Relaxed crystal structures

BaNi4TlAs4 (Cmmm), relaxed in r2SCAN:
{"group": "Cmmm", "cell": {"a": 5.625, "b": 12.518, "c": 5.654}, "sites": [["Ba", "2a", 0, 0, 0], ["Ni", "8m", 0.25, 0.25, 0.252], ["Tl", "2c", 0.5, 0, 0.5], ["As", "4i", 0, 0.343, 0], ["As", "4j", 0, 0.1539, 0.5]]}

ScNi6As4 (P-6m2), relaxed in r2SCAN:
{"group": "P-6m2", "cell": {"a": 6.825, "c": 3.627}, "sites": [["Sc", "1a", 0, 0, 0], ["Ni", "3j", 0.5382, 0.4618, 0], ["Ni", "3k", 0.2014, 0.7986, 0.5], ["As", "1c", "1/3", "2/3", 0], ["As", "3k", 0.8167, 0.1833, 0.5]]}

Ca2Ni6As5 (C2/m), relaxed in r2SCAN:
{"group": "C2/m", "cell": {"a": 10.641, "b": 3.995, "c": 9.487, "beta": 82.39}, "sites": [["Ca", "4i", 0.5539, 0, 0.7036], ["Ni", "4i", 0.2745, 0, 0.5749], ["Ni", "4i", 0.8458, 0, 0.8338], ["Ni", "4i", 0.6273, 0, 0.9993], ["As", "2a", 0, 0, 0], ["As", "4i", 0.8824, 0, 0.5779], ["As", "4i", 0.2316, 0, 0.8288]]}

Ba2Ni6As5 (I4/mmm), relaxed in r2SCAN:
{"group": "I4/mmm", "cell": {"a": 3.951, "c": 30.645}, "sites": [["Ba", "4e", 0, 0, 0.1461], ["Ni", "4d", 0, 0.5, 0.25], ["Ni", "8g", 0, 0.5, 0.0431], ["As", "2a", 0, 0, 0], ["As", "4e", 0, 0, 0.2898], ["As", "4e", 0, 0, 0.416]]}
